Relaxed surfaces of Nb4H3Se2S6 (P63/mmc)

Miller indices refer to the conventional cell with roughly a = 6.7 Å, c = 12.7 Å. A slab's termination, or an adsorbate's site, needn't be the most stable one. Unless it was free, the lattice is the bulk crystal's, which may come from another functional.

A (0001) slab (6 H, 8 Nb, 12 S and 4 Se atoms, net moment 1.7 μB), relaxed in r2SCAN+rVV10:
30
Lattice="6.7203 0 0 -3.3602 5.82 0 0 0 24.6612" pbc="T T F"
Se 0 3.88 7.389
S 1.705 0.984 7.566
S 5.015 0.984 7.566
S 3.36 3.851 7.566
Nb 0 0 9.162
H 0 1.948 9.166
Nb -1.676 2.912 9.167
Nb 1.676 2.912 9.167
H -1.673 4.846 9.166
H 1.673 4.846 9.166
Nb 0 5.815 9.167
S 1.703 0.983 10.76
S 5.018 0.983 10.76
S 3.36 3.854 10.76
Se 0 3.88 10.933
Se 3.36 1.94 13.729
S 0 1.966 13.901
S -1.658 4.837 13.901
S 1.658 4.837 13.901
Nb 0 0 15.5
Nb 3.36 0.005 15.494
H 1.687 0.974 15.495
H 5.033 0.974 15.495
Nb 1.684 2.908 15.494
Nb 5.036 2.908 15.494
H 3.36 3.872 15.495
S 0 1.969 17.095
S -1.655 4.835 17.095
S 1.655 4.835 17.095
Se 3.36 1.94 17.272
